Relaxed surfaces of Sc5Sb2Te (Pnma)

Miller indices refer to the conventional cell with roughly a = 11.2 Å, b = 8.7 Å, c = 7.6 Å. A slab's termination, or an adsorbate's site, needn't be the most stable one. Unless it was free, the lattice is the bulk crystal's, which may come from another functional.

A (011) slab (16 Sb, 40 Sc and 8 Te atoms), relaxed in r2SCAN+rVV10:
64
Lattice="11.0766 0 0 0 11.5389 0 0 0 25.4719" pbc="T T F"
Sb 3.597 4.265 7.442
Sb 1.941 10.035 7.442
Te 10.741 2.12 7.693
Te 5.874 7.889 7.693
Sc 2.392 1.423 7.763
Sc 3.146 7.192 7.763
Sc 5.513 2.284 8.272
Sc 0.026 8.053 8.272
Sc 0.776 4.727 8.416
Sc 4.762 10.497 8.416
Sc 6.177 5.28 9.072
Sc 10.438 11.049 9.072
Sb 7.435 0.343 9.386
Sb 9.18 6.112 9.386
Sc 8.77 3.145 9.479
Sc 7.845 8.914 9.479
Sb 3.632 1.197 10.32
Sb 1.906 6.967 10.32
Sc 3.156 4.155 10.406
Sc 2.382 9.925 10.406
Sc 0.692 2.144 10.596
Sc 4.847 7.914 10.596
Sc 6.248 2.703 11.235
Sc 10.367 8.473 11.235
Sc 0.031 5.017 11.42
Sc 5.507 10.787 11.42
Te 5.248 5.381 11.864
Te 0.291 11.151 11.864
Sc 8.571 0.022 12.156
Sc 8.044 5.791 12.156
Sb 9.152 3 12.329
Sb 7.463 8.77 12.329
Sb 1.924 3.54 13.143
Sb 3.614 9.31 13.143
Sc 3.033 0.75 13.316
Sc 2.506 6.519 13.316
Te 5.829 1.16 13.608
Te 10.786 6.929 13.608
Sc 11.046 1.523 14.052
Sc 5.569 7.293 14.052
Sc 4.829 3.837 14.237
Sc 0.709 9.607 14.237
Sc 10.385 4.396 14.876
Sc 6.23 10.166 14.876
Sc 7.92 2.386 15.066
Sc 8.695 8.155 15.066
Sb 7.444 5.343 15.151
Sb 9.171 11.113 15.151
Sc 2.307 3.396 15.993
Sc 3.231 9.165 15.993
Sb 1.896 0.428 16.086
Sb 3.642 6.198 16.086
Sc 4.9 1.261 16.4
Sc 0.638 7.03 16.4
Sc 10.301 1.814 17.056
Sc 6.314 7.583 17.056
Sc 5.564 4.257 17.2
Sc 11.051 10.026 17.2
Sc 8.685 5.118 17.709
Sc 7.93 10.887 17.709
Te 0.336 4.421 17.779
Te 5.203 10.19 17.779
Sb 7.479 2.276 18.03
Sb 9.136 8.045 18.03

A (210) slab (24 Sb, 60 Sc and 12 Te atoms), relaxed in r2SCAN+rVV10:
96
Lattice="7.5944 0 0 0 20.6054 0 0 0 27.572" pbc="T T F"
Sb 4.273 7.685 7.43
Sb 7.118 17.988 7.43
Te 0.516 5.018 7.472
Te 3.281 15.321 7.472
Sc 6.174 2.85 7.722
Sc 2.9 10.27 7.749
Sc 5.218 13.153 7.722
Sc 0.897 20.573 7.749
Sc 3.455 4.838 7.94
Sc 0.342 15.14 7.94
Sb 3.297 1.91 8.21
Sb 0.5 12.212 8.21
Sc 6.22 9.954 8.286
Sc 5.171 20.257 8.286
Sc 1.543 7.401 8.84
Sc 2.254 17.704 8.84
Sc 6.047 5.791 9.356
Sc 5.344 16.094 9.356
Sb 7.08 1.127 9.973
Sc 1.251 3.501 9.975
Sb 4.312 11.429 9.973
Sc 2.546 13.804 9.975
Sc 3.942 8.498 10.298
Sc 7.45 18.8 10.298
Te 6.852 8.281 10.496
Sc 1.435 10.251 10.477
Te 4.539 18.584 10.496
Sc 2.362 20.554 10.477
Sc 4.936 3.089 10.596
Sc 6.456 13.392 10.596
Sb 3.254 5.636 10.752
Sb 0.543 15.939 10.752
Sb 7.071 4.627 12.075
Sb 4.32 14.93 12.075
Sc 5.266 0.043 12.335
Sc 1.196 7.213 12.265
Sc 6.126 10.346 12.335
Sc 2.602 17.516 12.265
Te 3.068 1.959 12.392
Te 0.729 12.262 12.392
Sc 0.186 1.819 12.719
Sc 3.612 12.122 12.719
Sc 5.073 6.831 12.797
Sc 6.319 17.134 12.797
Sb 3.289 9.205 13.062
Sb 0.508 19.508 13.062
Sc 2.332 4.491 13.457
Sc 1.465 14.794 13.457
Sc 5.262 2.834 14.115
Sc 6.129 13.137 14.115
Sb 7.086 8.423 14.51
Sb 4.305 18.725 14.51
Sc 2.522 0.494 14.775
Sc 1.275 10.797 14.775
Sc 7.409 5.507 14.853
Sc 3.983 15.809 14.853
Te 4.526 5.367 15.18
Sc 2.329 7.283 15.237
Te 6.865 15.669 15.18
Sc 1.468 17.585 15.237
Sc 6.399 0.112 15.307
Sc 4.993 10.415 15.307
Sb 0.523 2.698 15.497
Sb 3.274 13.001 15.497
Sb 4.34 1.689 16.82
Sb 7.052 11.992 16.82
Sc 2.659 4.236 16.976
Sc 1.139 14.539 16.976
Sc 5.232 7.377 17.095
Te 3.055 9.347 17.076
Sc 6.16 17.68 17.095
Te 0.742 19.65 17.076
Sc 0.145 9.13 17.274
Sc 3.653 19.433 17.274
Sc 6.343 3.825 17.597
Sb 0.515 6.199 17.599
Sc 5.048 14.127 17.597
Sb 3.282 16.502 17.599
Sc 1.547 1.535 18.216
Sc 2.25 11.837 18.216
Sc 5.34 10.227 18.732
Sc 6.052 20.53 18.732
Sc 2.423 7.674 19.286
Sc 1.374 17.977 19.286
Sb 4.297 5.416 19.362
Sb 7.095 15.719 19.362
Sc 4.139 2.488 19.632
Sc 7.253 12.791 19.632
Sc 6.697 7.358 19.823
Sc 4.695 17.661 19.823
Sc 1.421 4.475 19.85
Sc 2.376 14.778 19.85
Te 7.078 2.308 20.1
Sb 0.476 9.943 20.142
Te 4.313 12.61 20.1
Sb 3.321 20.246 20.142

A (101) slab (16 Sb, 40 Sc and 8 Te atoms), relaxed in r2SCAN+rVV10 with the first 24 atoms held:
64
Lattice="8.6875 0 0 0 13.4301 0 0 0 26.6057" pbc="T T F"
Sc 6.516 0.057 11.215
Sc 2.172 6.849 11.268
Sc 6.516 6.581 11.494
Sc 2.172 13.373 11.547
Sc 6.516 3.211 12.033
Sb 4.417 8.594 12.052
Sb 8.614 8.594 12.052
Sc 2.172 3.3 12.198
Sb 4.417 1.303 12.892
Sb 8.614 1.303 12.892
Sc 4.874 11.513 12.89
Sc 8.158 11.513 12.89
Sc 0.53 5.998 13.714
Sc 3.814 5.998 13.714
Te 2.172 11.473 13.759
Te 6.516 5.203 14.064
Sc 6.516 8.48 14.141
Sc 2.172 8.667 14.165
Sc 6.516 0.469 14.861
Sc 2.172 0.655 14.884
Te 2.172 3.933 14.962
Sc 4.874 3.137 15.312
Sc 8.158 3.137 15.312
Te 6.516 11.093 15.267
Te 2.172 2.329 7.376
Te 6.516 9.414 7.57
Sc 0.579 10.3 7.648
Sc 3.765 10.3 7.648
Sc 6.516 12.422 8.007
Sc 2.172 12.946 8.108
Te 2.172 7.888 8.281
Te 6.516 1.815 8.649
Sc 2.172 4.855 8.704
Sc 6.516 4.662 8.933
Sc 4.884 7.444 9.186
Sc 8.147 7.444 9.186
Sc 0.519 1.931 9.788
Sc 3.825 1.931 9.788
Sb 0.051 12.093 9.912
Sb 4.293 12.093 9.912
Sc 2.172 10.092 10.549
Sc 6.516 10.077 10.507
Sb 0.096 4.81 10.706
Sb 4.248 4.81 10.706
Sb 0.071 7.86 16.07
Sb 4.272 7.86 16.07
Sc 0.533 11.065 16.118
Sc 3.811 11.065 16.118
Sc 6.516 5.882 16.831
Sb 0.042 0.568 17.05
Sb 4.301 0.568 17.05
Sc 2.172 5.93 16.971
Sc 6.516 9.162 17.479
Sc 2.172 2.612 17.631
Sc 2.172 9.085 17.785
Sc 6.516 2.41 17.851
Sc 6.516 12.215 18.105
Sb 4.394 4.39 18.307
Sb 8.638 4.39 18.307
Sc 2.172 12.329 18.394
Sc 4.487 7.254 18.978
Sc 8.544 7.254 18.978
Sb 4.39 10.41 19.119
Sb 8.641 10.41 19.119

A (010) slab (16 Sb, 40 Sc and 8 Te atoms), relaxed in r2SCAN+rVV10:
64
Lattice="7.5944 0 0 0 11.0766 0 0 0 32.1289" pbc="T T F"
Sb 6.885 1.915 7.533
Sb 4.507 7.454 7.533
Sc 6.121 4.766 7.931
Sc 5.271 10.305 7.931
Te 2.981 0.378 9.298
Te 0.817 5.916 9.298
Sc 3.694 5.535 9.533
Sc 0.103 11.073 9.533
Sc 1.191 3.042 9.607
Sc 2.606 8.58 9.607
Sc 4.991 2.4 9.727
Sc 6.401 7.938 9.727
Sc 6.211 4.878 11.154
Sc 5.18 10.416 11.154
Sb 7.093 1.93 11.699
Sb 4.298 7.469 11.699
Sb 3.249 3.658 11.785
Sb 0.548 9.196 11.785
Sc 2.35 0.732 12.186
Sc 1.447 6.271 12.186
Sc 7.443 0.045 13.901
Sc 5.047 2.522 13.863
Sc 1.209 3.196 13.894
Te 6.863 5.265 13.889
Sc 3.949 5.583 13.901
Sc 6.345 8.06 13.863
Sc 2.588 8.734 13.894
Te 4.528 10.803 13.889
Sc 2.334 0.738 15.529
Sc 1.463 6.277 15.529
Sb 3.289 3.607 16.001
Sb 0.509 9.146 16.001
Sb 7.086 1.931 16.128
Sb 4.306 7.469 16.128
Sc 6.131 4.8 16.6
Sc 5.26 10.338 16.6
Te 3.066 0.274 18.24
Sc 5.006 2.343 18.235
Sc 3.646 5.493 18.227
Te 0.731 5.812 18.24
Sc 6.385 7.881 18.235
Sc 0.151 11.032 18.227
Sc 1.249 3.017 18.266
Sc 2.548 8.555 18.266
Sc 6.147 4.806 19.943
Sc 5.244 10.344 19.943
Sb 7.046 1.881 20.344
Sb 4.345 7.419 20.344
Sb 3.296 3.608 20.43
Sb 0.501 9.146 20.43
Sc 2.414 0.66 20.975
Sc 1.383 6.199 20.975
Sc 1.193 3.139 22.402
Sc 2.604 8.677 22.402
Sc 4.988 2.497 22.522
Sc 6.403 8.035 22.522
Sc 7.492 0.004 22.596
Sc 3.9 5.542 22.596
Te 6.778 5.161 22.831
Te 4.614 10.699 22.831
Sc 2.323 0.772 24.198
Sc 1.474 6.31 24.198
Sb 3.087 3.623 24.596
Sb 0.71 9.161 24.596

A (111) slab (24 Sb, 60 Sc and 12 Te atoms), relaxed in r2SCAN+rVV10:
96
Lattice="11.5389 0 0 4.9982 12.4653 0 0 0 29.4653" pbc="T T F"
Te 9.404 3.419 7.551
Sb 15.932 12.079 7.659
Sc 8.658 9.317 7.845
Sc 7.312 12.375 7.875
Sc 3.452 3.316 8.254
Sc 8.238 0.936 8.39
Sb 5.272 1.036 8.373
Sb 13.036 5.372 8.359
Te 11.363 8.956 8.453
Sc 5.733 9.568 8.468
Sc 11.959 2.413 8.653
Sc 6.777 3.962 8.683
Sc 10.168 5.869 8.762
Sc 13.905 10.338 8.809
Sb 7.262 6.964 8.928
Sc 4.298 6.273 9.101
Sb 7.786 10.772 10.257
Sc 10.804 11.254 10.294
Te 3.845 8.67 10.505
Sc 3.017 1.338 10.571
Sc 9.341 2.997 10.592
Sc 12.714 7.519 10.574
Sc 5.019 11.778 10.607
Sc 9.329 8.319 10.785
Sb 4.57 4.107 10.909
Sc 6.499 1.929 11.032
Sb 13.524 12.247 11.001
Sc 13.169 4.468 11.216
Te 11.856 1.986 11.547
Sc 7.365 5.252 11.522
Sb 10.36 5.677 11.632
Sc 6.382 8.517 11.776
Sc 3.641 6.56 12.519
Sb 11.178 9.411 12.736
Sc 14.139 9.87 12.782
Te 4.589 0.657 12.851
Sc 8.351 10.603 13.211
Sc 10.009 0.677 13.373
Sb 7.97 2.842 13.442
Sb 5.385 10.894 13.526
Sc 12.3 6.791 13.555
Sc 8.85 7.541 13.738
Sc 12.125 12.166 13.723
Sc 1.913 1.298 13.815
Sc 4.979 3.305 13.809
Te 6.165 6.402 13.823
Sc 10.737 3.774 13.996
Sb 2.215 4.323 14.242
Sb 14.323 8.143 15.223
Sc 5.8 8.691 15.47
Te 10.372 6.064 15.643
Sc 4.413 0.299 15.742
Sc 7.687 4.925 15.728
Sc 11.558 9.16 15.656
Sc 14.625 11.168 15.65
Sb 11.152 1.571 15.94
Sc 4.238 5.675 15.911
Sb 8.567 9.623 16.023
Sc 6.528 11.789 16.093
Sc 8.186 1.862 16.254
Te 11.948 11.808 16.614
Sc 2.398 2.595 16.683
Sb 5.359 3.054 16.73
Sc 12.896 5.905 16.946
Sc 10.155 3.949 17.689
Sb 6.177 6.789 17.833
Sc 9.172 7.213 17.943
Te 4.681 10.48 17.918
Sc 3.368 7.997 18.249
Sc 10.038 10.537 18.433
Sb 3.013 0.218 18.464
Sb 11.968 8.358 18.556
Sc 7.209 4.146 18.68
Sc 11.518 0.688 18.858
Sc 3.823 4.946 18.891
Sc 7.196 9.469 18.873
Sc 13.521 11.128 18.894
Te 12.692 3.795 18.961
Sc 5.733 1.211 19.171
Sb 8.751 1.694 19.208
Sc 12.239 6.192 20.364
Sb 9.275 5.501 20.537
Sc 2.632 2.128 20.657
Sc 6.369 6.597 20.703
Sc 9.76 8.503 20.782
Sc 4.578 10.053 20.812
Sc 10.805 2.898 20.997
Te 5.174 3.509 21.012
Sb 3.501 7.093 21.106
Sb 11.265 11.429 21.092
Sc 8.299 11.529 21.076
Sc 13.085 9.149 21.212
Sc 9.225 0.091 21.591
Sc 7.879 3.149 21.62
Sb 0.606 0.386 21.806
Te 7.133 9.046 21.915

A (201) slab (24 Sb, 60 Sc and 12 Te atoms), relaxed in r2SCAN+rVV10:
96
Lattice="8.6875 0 0 0 18.7987 0 0 0 28.2007" pbc="T T F"
Sc 6.516 18.408 7.677
Sb 0.096 5.179 7.799
Sb 4.248 5.179 7.799
Sc 6.516 3.213 7.924
Te 6.516 8.677 7.882
Sc 2.172 3.183 8.199
Sb 0.02 1.158 8.57
Sb 4.323 1.158 8.57
Sc 2.172 11.425 8.731
Sc 0.544 8.495 8.789
Sc 3.8 8.495 8.789
Te 6.516 15.773 8.761
Sc 6.516 11.288 8.926
Sc 6.516 6.173 9.347
Te 2.172 14.599 9.263
Sc 0.321 17.108 9.521
Sc 4.022 17.108 9.521
Sc 2.172 5.953 9.733
Sc 4.833 13.81 10.053
Sc 8.198 13.81 10.053
Sc 4.885 3.766 10.455
Sc 8.146 3.766 10.455
Sc 6.516 0.692 10.575
Sc 2.172 0.636 10.742
Sb 0.094 10.869 10.673
Sb 4.249 10.869 10.673
Te 2.172 3.437 11.273
Sc 6.516 8.896 11.313
Sb 4.428 6.815 11.44
Sb 8.603 6.815 11.44
Sc 2.172 8.907 11.48
Sc 2.172 12.648 11.776
Sc 6.516 15.957 11.934
Sc 6.516 12.29 12.004
Sc 2.172 15.983 12.028
Sb 0.006 18.074 12.247
Sb 4.338 18.074 12.247
Te 6.516 2.66 12.579
Sc 6.516 5.425 13.092
Sc 2.172 5.586 13.146
Sb 4.4 14.052 13.08
Sb 8.631 14.052 13.08
Sc 0.536 2.302 13.39
Sc 3.807 2.302 13.39
Sc 0.525 11.041 13.842
Sc 3.818 11.041 13.842
Te 6.516 10.128 13.908
Sc 6.516 0.163 14.02
Sc 2.172 18.635 14.181
Te 2.172 8.67 14.293
Sc 4.869 7.757 14.359
Sc 8.162 7.757 14.359
Sc 4.88 16.496 14.811
Sc 8.151 16.496 14.811
Sb 0.057 4.747 15.121
Sb 4.287 4.747 15.121
Sc 6.516 13.213 15.054
Sc 2.172 13.374 15.109
Te 2.172 16.138 15.622
Sb 4.349 0.724 15.954
Sb 8.682 0.724 15.954
Sc 6.516 2.816 16.173
Sc 2.172 6.509 16.196
Sc 2.172 2.842 16.266
Sc 6.516 6.15 16.425
Sc 6.516 9.892 16.721
Sb 0.085 11.984 16.761
Sb 4.259 11.984 16.761
Sc 2.172 9.902 16.888
Te 6.516 15.362 16.927
Sb 4.438 7.929 17.528
Sb 8.593 7.929 17.528
Sc 6.516 18.163 17.459
Sc 2.172 18.106 17.625
Sc 0.541 15.032 17.746
Sc 3.802 15.032 17.746
Sc 0.489 4.988 18.147
Sc 3.855 4.988 18.147
Sc 6.516 12.845 18.468
Sc 4.665 1.69 18.679
Sc 8.366 1.69 18.679
Te 6.516 4.2 18.937
Sc 2.172 12.626 18.854
Sc 2.172 7.51 19.275
Te 2.172 3.026 19.44
Sc 4.888 10.303 19.412
Sc 8.143 10.303 19.412
Sc 6.516 7.373 19.47
Sb 4.364 17.641 19.631
Sb 8.667 17.641 19.631
Sc 6.516 15.615 20.002
Te 2.172 10.121 20.319
Sc 2.172 15.586 20.277
Sb 4.44 13.619 20.402
Sb 8.592 13.619 20.402
Sc 2.172 0.39 20.524

A (212) slab (32 Sb, 80 Sc and 16 Te atoms), relaxed in r2SCAN+rVV10:
128
Lattice="13.4301 0 0 -4.2944 18.4695 0 0 0 26.7486" pbc="T T F"
Te 9.336 8.971 7.602
Sb -1.361 15.883 7.599
Sc 1.743 15.733 7.784
Sc -3.355 18.153 7.761
Sc -1.115 9.09 7.992
Te 1.71 9.162 8.043
Sb 12.742 2.094 8.101
Sc -0.015 18.412 8.132
Sb 4.666 16.152 8.261
Sc 6.608 18.275 8.412
Sc 10.373 6.424 8.52
Sc 7.427 11.054 8.555
Te 2.368 5.014 8.794
Sb 5.495 2.375 8.93
Sb -1.297 11.825 8.945
Sc 4.381 9.447 9.039
Sc 1.847 11.951 9.046
Sc 7.336 0.026 9.088
Sc 2.316 2.103 9.168
Sc -3.197 14.127 9.176
Sc 6.771 14.354 9.369
Sc 10.435 3.31 9.525
Sc -0.407 4.87 9.512
Sc 7.408 7.979 9.635
Sb 8.586 16.582 9.648
Sb 4.771 12.175 9.687
Te 8.098 5.169 9.78
Sc -0.111 14.342 9.862
Sc 4.897 4.989 10.09
Sc -1.937 17.388 10.312
Sc 10.095 9.887 10.364
Sc 3.17 14.628 10.39
Sc 1.943 7.328 10.497
Sb -1.27 7.593 10.467
Sb 1.145 16.929 10.496
Te 9.493 0.891 10.703
Sc 12.793 0.824 10.836
Sc 0.148 10.106 10.898
Sb 8.564 12.474 10.987
Sb 4.824 7.803 11.294
Sc 6.581 10.285 11.3
Sc 5.924 16.641 11.271
Sc 7.4 2.828 11.363
Sc 4.74 1.14 11.555
Sc 1.954 4.135 11.689
Sc 10.178 5.91 11.866
Sc 3.257 10.506 11.93
Sb 1.286 12.714 11.91
Te 1.946 1.285 11.963
Sb 12.133 3.645 11.999
Sc -1.898 12.246 11.977
Te -2.014 15.081 11.966
Sc 5.965 13.553 12.333
Sc 8.605 15.254 12.343
Sc 6.875 6.043 12.473
Sb 8.601 8.444 12.471
Sc 3.15 18.223 12.518
Sc -0.023 6.219 12.724
Sb 4.818 3.932 12.8
Te 3.833 15.479 12.992
Sc -1.873 9.194 13.101
Sc 0.597 15.471 13.061
Sc 10.146 1.758 13.341
Sb 1.328 8.757 13.286
Sc 3.284 6.415 13.407
Sb 7.808 17.885 13.462
Sc -2.421 17.449 13.647
Sc 8.538 11.171 13.688
Te 5.303 11.163 13.756
Sb 8.612 4.241 13.949
Sc 0.023 1.954 14.024
Sc 5.986 8.42 14.23
Sc 6.555 2.13 14.276
Sb 0.535 18.199 14.277
Sc 0.53 11.388 14.406
Sc 3.17 13.089 14.416
Sb 1.297 4.527 14.75
Te 11.484 6.888 14.786
Te -2.281 11.561 14.782
Sb 7.849 13.928 14.839
Sc -2.397 14.396 14.772
Sc 5.879 16.136 14.819
Sc 3.252 2.262 14.883
Sc 11.476 4.038 15.06
Sc 8.69 7.033 15.194
Sc 6.03 5.345 15.386
Sc 2.554 16.357 15.449
Sb 8.606 0.369 15.455
Sc 3.212 10.001 15.478
Sb 0.571 14.169 15.762
Sc 0.637 7.348 15.913
Sc 8.988 16.536 15.851
Te 3.937 7.281 16.045
Sb 1.27 0.58 16.282
Sc 11.487 0.845 16.251
Sb 7.99 9.713 16.252
Sc 11.073 9.255 16.437
Sc 5.966 12.014 16.359
Sc -0.96 16.755 16.384
Sc 8.533 3.184 16.659
Sc 9.247 12.3 16.887
Te 5.332 3.003 16.969
Sc 6.022 0.194 17.114
Sb 0.55 10.06 17.101
Sb 4.365 14.468 17.061
Sc 0.407 3.303 17.236
Sc 2.995 4.862 17.223
Sc 2.365 12.289 17.379
Sc 11.114 6.07 17.581
Sc -1.098 12.515 17.573
Sc 6.094 8.147 17.661
Sc 7.289 14.691 17.703
Sc 4.754 17.195 17.71
Sb 7.935 5.798 17.819
Sb -2.997 14.817 17.803
Te 11.062 3.159 17.955
Sc 3.057 1.749 18.229
Sc 1.709 15.588 18.194
Sc 2.528 8.367 18.337
Sb 4.47 10.491 18.488
Sb 0.688 6.079 18.648
Sc 9.15 8.23 18.616
Te 7.425 17.481 18.706
Sc -3.179 17.553 18.757
Sc -0.939 8.49 18.988
Sc 7.392 10.909 18.965
Sb 10.497 10.759 19.149
Te -0.201 17.672 19.147

A (122) slab (32 Sb, 80 Sc and 16 Te atoms), relaxed in r2SCAN+rVV10:
128
Lattice="11.5389 0 0 4.9982 22.8792 0 0 0 27.1709" pbc="T T F"
Te 9.329 1.648 7.267
Sb 1.444 3.911 7.572
Sc 3.387 1.835 7.945
Sc 10.06 4.257 7.998
Sb 7.242 5.509 7.993
Sc 4.315 4.956 8.176
Sb 15.888 20.938 8.185
Sc 6.734 2.531 8.264
Sc 7.257 21.302 8.34
Sc 0.38 1.022 8.572
Sb 10.201 22.508 8.576
Sc 13.145 22.327 8.66
Te 3.644 7.622 8.779
Sc 8.653 18.332 8.953
Sc 12.564 6.393 9.204
Sc 9.241 7.167 9.248
Sc 5.72 18.68 9.523
Te 11.346 18.039 9.657
Sc 13.876 19.485 9.702
Te 9.484 12.437 9.942
Sc 6.259 7.606 10.184
Sc 9.312 1.945 10.346
Sb 13.081 14.572 10.295
Sb 4.528 3.154 10.38
Sb 7.277 16.24 10.503
Sc 1.575 3.6 10.562
Sc 3.535 12.553 10.609
Sc 10.204 15.118 10.628
Sc 2.979 0.412 10.661
Sc 7.346 4.353 10.76
Sb 10.309 4.844 10.778
Sb 11.212 8.744 10.787
Sc 6.858 13.261 10.898
Sc 4.317 15.635 10.854
Sc 10.775 20.705 10.914
Sc 6.46 1.047 10.986
Sc 2.649 9.109 10.987
Sb 7.761 20.248 11.006
Sc 4.984 21.333 11.11
Sc 8.44 10.063 11.184
Sb 5.46 10.416 11.201
Sc 12.062 11.721 11.203
Sc 3.621 5.928 11.349
Te 0.299 1.256 11.51
Sb 13.487 21.827 11.459
Te 15.381 18.269 11.728
Sc 9.314 17.954 12.047
Sc 12.714 17.167 12.065
Sc 12.283 6.371 12.301
Sc 8.847 7.156 12.3
Te 6.164 6.038 12.675
Sc 9.428 12.69 12.987
Sc 6.379 18.369 12.992
Te 4.567 0.224 13.055
Sb 7.955 2.47 13.121
Sb 4.616 13.895 13.056
Sc 13.201 14.313 13.25
Sc 3.11 11.11 13.3
Sc 4.986 3.002 13.421
Sc 7.388 15.133 13.424
Sc 10.769 3.483 13.525
Sb 2.213 4.12 13.52
Sb 10.375 15.569 13.467
Sc 9.97 0.357 13.568
Sc 5.768 8.671 13.646
Sc 6.567 11.797 13.603
Sb 2.785 8.034 13.651
Sb 11.16 19.464 13.703
Sc 14.147 19.901 13.747
Sc 11.551 9.152 13.75
Sc 1.888 1.044 13.871
Sc 8.335 20.721 13.921
Sb 8.583 9.684 14.05
Te 11.97 11.93 14.116
Sb 5.38 21.138 14.115
Sc 15.156 16.665 14.179
Sc 12.107 22.343 14.184
Te 10.373 6.116 14.496
Sc 7.69 4.998 14.871
Sc 4.254 5.783 14.87
Sc 12.222 17.08 15.124
Sc 8.822 17.866 15.106
Te 6.155 16.765 15.443
Te 4.699 10.898 15.661
Sb 8.048 13.207 15.712
Sc 1.377 6.226 15.822
Sc 4.475 0.433 15.968
Sb 11.077 1.738 15.97
Sc 8.097 2.091 15.987
Sc 5.013 13.701 16.061
Sc 2.349 3.045 16.184
Sc 10.077 11.107 16.185
Sb 13.774 14.785 16.165
Sc 10.76 14.328 16.257
Sc 5.68 19.398 16.317
Sc 14.677 21.772 16.273
Sb 5.325 3.41 16.384
Sb 6.228 7.31 16.393
Sc 9.191 7.801 16.411
Sc 13.558 11.742 16.51
Sc 11.331 19.916 16.543
Sc 3.423 8.554 16.609
Sc 6.462 22.48 16.562
Sb 14.259 18.794 16.668
Sb 12.009 9 16.791
Sc 7.225 10.209 16.825
Sb 8.454 20.461 16.876
Sc 10.278 4.549 16.987
Te 12.051 22.596 17.229
Sc 7.659 15.548 17.469
Te 10.189 16.994 17.514
Sc 4.277 16.354 17.648
Sc 7.296 4.987 17.923
Sc 3.973 5.761 17.966
Sc 12.882 16.701 18.218
Te 1.354 4.532 18.392
Sc 8.39 12.707 18.511
Sc 4.618 11.132 18.599
Sb 11.335 12.526 18.595
Sc 14.278 13.731 18.831
Sc 9.803 9.623 18.907
Sc 12.222 7.198 18.995
Sb 5.647 14.095 18.986
Sb 9.295 6.645 19.178
Sc 6.478 7.897 19.173
Sc 13.15 10.319 19.226
Sb 3.554 8.243 19.599
Te 7.209 10.506 19.904

A (201) slab (24 Sb, 60 Sc and 12 Te atoms), relaxed in r2SCAN+rVV10:
96
Lattice="8.6875 0 0 0 18.7987 0 0 0 28.448" pbc="T T F"
Sc 2.172 0.123 7.525
Sb 0.09 5.279 7.903
Sb 4.254 5.279 7.903
Sc 6.516 3.348 7.969
Te 6.516 8.752 8.03
Sc 2.172 3.262 8.306
Sb 4.414 1.266 8.719
Sb 8.618 1.266 8.719
Sc 0.545 8.527 8.907
Sc 3.799 8.527 8.907
Sc 2.172 11.486 8.867
Sc 6.516 11.375 9.059
Te 6.516 16.171 9.232
Te 2.172 14.6 9.445
Sc 6.516 6.229 9.472
Sc 0.557 17.142 9.538
Sc 3.787 17.142 9.538
Sc 2.172 5.991 9.854
Sc 4.867 13.889 10.196
Sc 8.165 13.889 10.196
Sc 4.884 3.793 10.539
Sc 8.147 3.793 10.539
Sc 6.516 0.551 10.606
Sc 2.172 0.699 10.828
Sb 0.093 10.914 10.803
Sb 4.251 10.914 10.803
Te 2.172 3.482 11.389
Sc 6.516 8.936 11.422
Sb 4.434 6.848 11.56
Sb 8.597 6.848 11.56
Sc 2.172 8.94 11.6
Sc 2.172 12.674 11.932
Sc 6.516 12.301 12.157
Sc 2.172 15.953 12.211
Sc 6.516 15.98 12.237
Sb 0.053 18.066 12.355
Sb 4.291 18.066 12.355
Te 6.516 2.61 12.601
Sc 6.516 5.392 13.183
Sc 2.172 5.628 13.248
Sb 4.403 14.059 13.249
Sb 8.629 14.059 13.249
Sc 0.521 2.289 13.477
Sc 3.823 2.289 13.477
Te 6.516 10.12 14.037
Sc 0.525 11.049 13.979
Sc 3.819 11.049 13.979
Sc 6.516 0.133 14.098
Sc 2.172 18.665 14.35
Te 2.172 8.679 14.411
Sc 4.869 7.75 14.469
Sc 8.163 7.75 14.469
Sc 4.865 16.509 14.971
Sc 8.167 16.509 14.971
Sb 0.059 4.74 15.199
Sb 4.285 4.74 15.199
Sc 6.516 13.171 15.2
Sc 2.172 13.407 15.265
Te 2.172 16.189 15.847
Sb 4.396 0.733 16.093
Sb 8.635 0.733 16.093
Sc 2.172 2.818 16.211
Sc 6.516 2.846 16.237
Sc 2.172 6.497 16.292
Sc 6.516 6.125 16.516
Sc 6.516 9.859 16.848
Sb 0.09 11.951 16.888
Sb 4.254 11.951 16.888
Sc 2.172 9.863 17.026
Te 6.516 15.317 17.059
Sb 4.437 7.885 17.645
Sb 8.595 7.885 17.645
Sc 6.516 18.099 17.62
Sc 2.172 18.248 17.842
Sc 0.54 15.006 17.909
Sc 3.803 15.006 17.909
Sc 0.523 4.909 18.252
Sc 3.821 4.909 18.252
Sc 6.516 12.808 18.594
Sc 4.901 1.657 18.91
Sc 8.131 1.657 18.91
Te 6.516 4.199 19.003
Sc 2.172 12.569 18.976
Te 2.172 2.627 19.216
Sc 2.172 7.423 19.389
Sc 4.889 10.271 19.541
Sc 8.142 10.271 19.541
Sc 6.516 7.313 19.581
Sb 0.07 17.532 19.729
Sb 4.274 17.532 19.729
Sc 6.516 15.537 20.142
Te 2.172 10.047 20.418
Sb 4.434 13.52 20.545
Sb 8.598 13.52 20.545
Sc 2.172 15.45 20.479
Sc 6.516 18.675 20.923
